Relaxed structures: amorphous Zn41Si30In29 oxide

A learned potential made each cell by melting and quenching, and DFT then relaxed it at 0 K.

A cell of the glass, with its volume free (In12O59Si12Zn17), relaxed in r2SCAN+rVV10:
100
Lattice="10.8293 0 0 0 10.8293 0 0 0 10.8293" pbc="T T T"
O 9.829 3.938 0.096
O 4.902 8.571 0.055
Zn 8.38 2.536 0.202
Si 0.375 7.991 0.292
O 7.934 8.994 0.347
Zn 10.798 0.28 0.533
Si 6.666 4.849 0.64
O 8.944 0.717 0.654
O 2.079 2.902 0.651
Zn 3.653 7.155 0.764
Zn 9.333 5.621 1.099
Zn 6.403 7.954 1.078
Si 8.1 10.304 1.359
O 1.627 0.254 1.488
O 6.603 0.086 1.592
O 7.422 3.67 1.556
O 6.082 6.055 1.559
O 4.286 1.431 1.723
O 3.104 5.41 1.666
O 0.34 8.312 1.84
Zn 2.33 1.916 2.335
Zn 1.948 9.413 2.334
O 3.481 8.289 2.414
Si 5.471 0.71 2.574
O 8.846 9.878 2.719
O 8.994 6.387 2.916
Si 2.485 5.275 3.137
O 6.029 8.091 3.199
O 1.089 6.082 3.441
Zn 6.965 6.395 3.41
O 2.207 3.657 3.473
In 9.889 8.305 3.501
Si 4.58 8.744 3.539
O 4.778 10.377 3.486
O 6.233 1.668 3.699
In 7.701 3.183 3.748
Zn 10.286 5.08 3.839
O 9.723 3.272 3.916
O 1.077 9.204 4.073
O 2.237 1.255 4.237
O 6.525 4.764 4.291
O 3.354 5.801 4.418
Si 2.531 2.743 4.827
O 3.789 8.471 4.954
In 1.883 7.444 5.125
O 4.082 2.917 5.183
In 0.999 10.821 5.272
Zn 5.398 1.489 5.456
In 4.909 4.908 5.508
O 10.499 7.745 5.49
O 10.521 5.211 5.869
O 8.197 6.646 5.934
O 1.462 3.008 5.997
Zn 10.132 3.024 5.983
O 7.996 9.774 5.963
O 10.131 0.761 6.051
O 8.221 2.915 6.247
Si 9.777 6.577 6.364
O 5.608 6.776 6.382
O 5.043 0.078 6.62
Zn 3.811 9.465 6.583
Si 9.051 10.607 6.814
O 1.956 9.971 6.86
O 2.037 6.693 7.122
Si 7.048 6.699 7.109
In 1.573 4.632 7.272
Zn 6.558 9.806 7.348
O 6.017 2.457 7.382
O 4.014 4.684 7.377
Si 7.636 2.29 7.612
O 8.089 0.727 7.777
O 7.101 5.298 7.944
Zn 4.33 6.559 7.947
O 9.891 9.678 7.891
O 10.54 3.649 8.026
O 9.782 6.656 8.005
O 7.224 7.999 8.122
O 4.258 8.462 8.197
Zn 4.829 1.172 8.317
Zn 5.542 4.066 8.533
In 1.054 10.154 8.657
In 8.979 4.818 8.959
O 7.955 2.922 9.088
Zn 2.124 6.684 9.112
O 5.698 10.444 9.161
O 3.77 2.367 9.332
In 8.935 8.304 9.318
O 1.763 4.752 9.362
Si 4.543 9.358 9.532
O 0.855 1.073 9.734
O 3.076 10.14 9.682
In 0.594 3.119 9.914
O 3.961 6.161 9.85
O 10.747 9.348 10.288
O 5.607 4.071 10.515
In 3.481 4.251 10.619
O 7.816 5.626 10.592
O 10.091 6.925 10.642
In 3.001 1.073 10.75
O 1.879 7.693 10.667

A cell of the glass, with its volume free (In12O59Si12Zn17), relaxed in r2SCAN+rVV10:
100
Lattice="10.727 0 0 0 10.727 0 0 0 10.727" pbc="T T T"
Zn 9.44 7.893 0.297
O 9.343 1.707 0.543
O 7.725 4.326 0.587
O 10.566 9.411 0.634
O 1.942 2.192 0.65
O 5.703 7.072 0.681
O 5.759 9.777 0.668
Zn 3.887 2.817 0.848
In 1.855 9.332 0.841
Zn 5.906 5.12 0.941
In 8.812 10.492 1.053
Si 1.568 4.737 1.318
Zn 9.281 5.309 1.503
Si 5.311 8.449 1.497
O 1.261 6.333 1.599
O 3.668 8.524 1.621
Zn 0.285 1.919 1.703
Zn 5.495 0.697 1.765
O 0.175 3.986 1.848
In 8.013 2.718 1.884
O 2.98 4.308 1.993
O 9.207 7.151 2.151
O 7.338 0.749 2.376
O 1.273 0.278 2.544
Zn 2.777 7.081 2.469
O 4.166 1.787 2.627
O 6.04 4.033 2.744
O 1.243 8.52 3.031
O 5.948 8.582 2.985
O 9.505 9.861 3.128
O 9.548 1.987 3.249
O 8.557 4.418 3.312
Zn 0.17 6.834 3.288
Si 0.427 9.86 3.398
Zn 4.219 3.636 3.479
Zn 2.721 1.231 3.719
O 6.844 6.332 3.734
In 8.228 7.897 3.79
Si 7.046 4.756 3.871
O 3.617 6.36 3.98
O 1.138 5.234 4.066
In 10.45 3.672 4.2
In 8.272 0.517 4.349
Zn 5.224 7.319 4.335
O 1.212 2.096 4.721
Si 2.509 5.524 4.931
O 9.944 7.386 4.914
O 0.587 10.23 4.981
O 3.292 4.088 5.114
O 7.67 9.285 5.209
O 6.709 4.193 5.318
O 3.996 1.281 5.492
Si 0.432 0.991 5.682
O 6.765 1.257 5.665
O 9.563 1.24 5.902
O 2.12 6.473 6.136
O 6.018 7.306 6.142
O 5.276 9.793 6.079
Si 5.328 0.691 6.244
O 9.989 4.073 6.158
Si 6.561 8.825 6.341
In 0.385 7.559 6.576
In 2.922 2.578 6.74
O 1.34 0.984 6.997
In 6.074 5.1 7.015
Zn 8.024 2.022 7.061
O 1.625 4.023 7.516
Si 0.054 4.405 7.511
O 4.529 3.836 7.593
O 1.99 8.691 7.585
O 5.314 1.026 7.845
O 7.21 9.114 7.801
O 10.655 6.002 7.941
O 9.934 9.103 7.905
O 7.26 3.436 8.13
Zn 0.86 10.175 8.159
O 8.517 0.621 8.479
O 3.665 6.505 8.534
Si 8.549 9.714 8.542
O 6.846 6.131 8.632
Si 2.964 7.972 8.692
O 9.996 3.637 8.754
O 2.984 2.212 8.971
In 3.156 4.541 9.036
O 4.382 8.778 8.962
Zn 5.621 2.831 9.077
In 8.327 4.845 9.325
Zn 9.784 1.837 9.365
Zn 5.502 7.188 9.411
O 0.655 0.776 9.545
In 4.933 10.659 9.596
Zn 0.672 6.373 9.793
Si 2.092 1.357 10.005
O 1.95 7.859 9.996
O 8.273 9.275 10.118
O 4.744 4.216 10.427
O 1.618 4.757 10.402
O 9.592 6.118 10.421
O 2.923 10.697 10.361
O 5.439 1.645 10.692

A cell of the glass, with its volume free (In12O59Si12Zn17), relaxed in r2SCAN+rVV10:
100
Lattice="10.9096 0 0 0 10.9096 0 0 0 10.9096" pbc="T T T"
O 7.715 1.833 0.035
Zn 3.282 7.515 0.15
O 6.73 10.262 0.137
O 1.72 3.202 0.234
O 1.268 8.418 0.18
O 4.191 4.441 0.309
O 3.74 9.419 0.316
Zn 0.609 10.227 0.327
Zn 8.683 10.786 0.462
In 5.839 1.141 0.665
Si 5.666 4.46 0.956
In 2.677 1.652 1.135
In 10.619 7.513 1.125
In 2.18 4.894 1.245
O 8.965 3.906 1.384
O 9.73 9.346 1.51
O 0.192 5.459 1.567
O 8.821 6.586 1.73
O 5.918 3.001 1.764
O 1.116 0.474 1.884
O 9.399 1.005 1.891
Si 4.08 9.698 1.894
O 4.26 0.452 1.988
Zn 8.04 2.367 2.134
Si 9.573 5.21 2.125
O 2.966 6.722 2.054
O 5.69 5.383 2.329
O 5.374 8.863 2.289
Si 10.771 1.017 2.748
O 2.848 3.361 2.744
O 2.808 9.238 2.826
Zn 5.879 7.17 2.856
O 0.118 2.537 3.23
Si 2.346 7.735 3.209
O 0.722 7.608 3.301
In 4.699 3.808 3.502
In 9.209 9.342 3.505
O 7.364 10.247 3.671
O 9.608 5.027 3.758
O 10.555 0.01 4.047
O 7.967 2.254 4.098
Zn 1.535 3.218 4.366
Zn 9.56 3.259 4.479
O 6.357 7.866 4.575
Si 6.287 9.521 4.632
O 5.384 2.296 4.712
O 2.953 7.319 4.691
In 10.722 6.413 4.892
O 9.277 7.844 4.909
O 4.823 10.11 4.88
O 1.569 5.145 5.037
O 4.273 5.03 5.127
Zn 4.148 0.851 5.231
Si 6.901 2.499 5.304
O 2.58 1.969 5.504
Si 2.947 5.9 5.515
Zn 10.702 0.824 5.748
O 10.768 2.783 5.84
O 7.132 3.99 5.836
Zn 7.639 7.589 6.064
O 7.05 9.652 6.183
O 6.974 1.392 6.525
Zn 5.686 4.959 6.557
O 9.285 0.105 6.89
Si 7.684 0.001 6.989
Si 2.259 1.746 7.098
O 10.554 5.613 7.066
O 3.071 6.176 7.12
O 6.095 6.763 7.243
O 1.001 0.744 7.339
Zn 0.005 3.743 7.438
O 3.653 1 7.593
O 8.856 7.577 7.566
In 4.312 7.836 7.785
O 2 3.136 7.985
O 5.082 4.054 8.213
Si 9.622 6.307 8.206
O 2.554 8.787 8.346
Zn 10.252 0.714 8.512
Zn 4.781 2.269 8.583
O 7.423 10.666 8.578
O 5.158 9.534 8.81
O 8.54 5.248 8.859
O 10.118 2.709 8.994
In 3.466 4.958 9.116
Zn 9.245 8.77 9.104
In 6.656 6.293 9.277
Zn 1.349 7.624 9.264
O 10.408 7.052 9.447
In 3.302 10.492 9.361
O 4.627 6.772 9.638
Si 6.584 9.636 9.558
Zn 1.025 2.373 9.664
O 7.384 8.224 9.687
O 9.952 10.335 9.882
O 1.715 0.618 10.201
O 4.349 1.396 10.21
In 8.59 3.568 10.231
O 2.089 5.984 10.191
O 6.783 4.768 10.743

A cell of the glass, with its volume free (In12O59Si12Zn17), relaxed in r2SCAN+rVV10:
100
Lattice="10.7072 0 0 0 10.7072 0 0 0 10.7072" pbc="T T T"
O 2.332 0.848 0.055
O 1.037 4.884 0.091
O 8.35 8.881 0.105
O 5.974 10.007 0.096
O 5.296 1.937 0.404
O 5.601 4.626 0.389
O 3.285 6.12 0.518
In 4.11 0.085 0.609
Zn 7.004 0.945 0.613
Zn 7.448 4.961 0.725
O 3.39 8.808 0.93
O 10.067 0.29 1.019
O 8.802 3.563 1.156
O 6.265 7.683 1.159
O 10.702 7.915 1.216
In 1.107 1.372 1.625
Zn 0.543 6.144 1.63
In 4.961 6.183 1.853
In 9.312 9.361 2.117
O 7.582 0.054 2.204
O 2.676 2.534 2.616
O 6.91 5.432 2.594
O 4.6 10.587 2.622
Si 9.302 3.593 2.689
In 6.122 9.221 2.741
O 1.781 5.247 2.798
In 2.672 8.513 2.834
O 10.57 2.581 2.882
O 1.679 10.487 2.868
O 9.799 5.153 3.046
O 4.292 4.617 3.149
Si 2.775 4.038 3.286
O 4.651 7.662 3.427
O 7.947 8.323 3.401
Zn 8.283 6.441 3.479
Zn 8.293 1.011 3.742
O 8.128 2.974 3.655
In 6.205 3.965 3.882
In 3.379 0.821 3.953
O 0.972 7.674 3.987
O 9.682 10.327 4.097
O 5.267 2.163 4.173
Zn 0.612 2.528 4.652
In 0.594 5.631 4.67
O 2.194 3.863 4.807
O 3.074 9.403 4.768
In 0.899 9.79 4.774
O 6.88 0.12 4.895
Zn 8.254 9.15 5.159
O 1.755 1.16 5.32
Si 5.969 1.345 5.406
O 8.701 6.461 5.384
O 6.317 5.116 5.618
In 4.401 8.068 5.629
O 10.332 3.822 5.725
O 4.542 0.754 6.015
O 6.484 7.789 6.057
Si 7.278 6.335 6.156
O 6.638 2.416 6.402
Zn 2.581 2.46 6.535
O 1.464 5.955 6.564
O 4.055 6.443 6.72
O 0.646 9.461 6.785
O 8.488 9.473 6.973
O 3.601 3.973 7.102
Zn 5.583 4.019 7.122
Si 10.283 3.222 7.247
Si 2.919 5.464 7.215
Zn 9.823 0.01 7.316
O 9.343 1.897 7.348
Zn 0.713 7.561 7.336
Si 4.479 0.091 7.537
O 3.984 9.26 7.455
O 7.547 5.843 7.702
O 1.088 2.883 7.777
Zn 6.861 9.043 7.779
O 5.981 0.199 8.099
Zn 2.05 9.911 8.07
O 3.169 0.879 8.159
Zn 7.296 1.768 8.196
O 9.681 4.375 8.28
O 9.831 7.093 8.369
Si 8.883 5.803 8.603
O 2.603 5.698 8.813
O 5.878 3.216 8.876
O 1.491 8.333 9.071
O 6.403 7.903 9.18
O 10.371 10.482 9.21
Zn 1.959 2.084 9.353
O 8.258 1.336 9.903
In 10.226 8.457 9.946
Si 9.794 0.91 10.233
O 3.394 3.577 10.153
O 8.705 5.665 10.2
Zn 2.838 7.766 10.216
O 0.086 2.215 10.279
Si 5.083 3.32 10.288
Si 2.568 5.01 10.278
Zn 10.047 4.008 10.375
Si 6.742 8.569 10.574
